Relaxed point defects in FePt3Pd12 (Im-3m)

Each is one defect in a periodic cell, named by the atoms that it adds and removes. Nearby atoms may have rearranged, and its site needn't be the most stable one. Unless it was free, the lattice is the bulk crystal's, which may come from another functional.

One interstitial H atom (Fe2HPd24Pt6, net moment 18.4 μB), relaxed in r2SCAN with the lattice free:
33
Lattice="-7.8241 0 0 0 -7.8241 0 -7.8241 -7.8241 7.8241" pbc="T T T"
Pd -5.899 -5.901 0.006
Pd -5.9 -7.841 1.921
Pd -1.946 -7.838 1.918
Pd -7.839 -5.902 1.921
Pd -7.837 -1.948 1.918
Pd -3.92 -5.861 1.96
Pd -5.859 -3.922 1.96
Pd -1.99 -3.925 1.963
Pd -3.923 -1.992 1.963
Pd -9.814 -9.816 3.896
Pd -5.859 -9.813 3.893
Pt -7.846 -7.848 3.886
Pt -3.914 -7.848 3.886
Pd -9.811 -5.861 3.893
Pd -5.86 -5.862 3.875
Pt -7.847 -3.916 3.886
Fe -3.914 -3.916 3.887
Pd -9.811 -11.746 5.832
Pd -5.86 -11.728 5.833
Pd -11.744 -9.813 5.832
Pd -11.726 -5.862 5.833
Pd -7.84 -9.774 5.873
Pd -5.899 -7.859 5.872
Pd -9.772 -7.841 5.873
Pd -7.857 -5.901 5.872
H -5.88 -5.882 5.853
Pd -9.772 -13.726 7.812
Pt -11.738 -11.74 7.819
Pt -7.846 -11.739 7.819
Pd -13.725 -9.774 7.812
Pd -9.77 -9.772 7.809
Pt -11.737 -7.848 7.819
Fe -7.845 -7.847 7.818
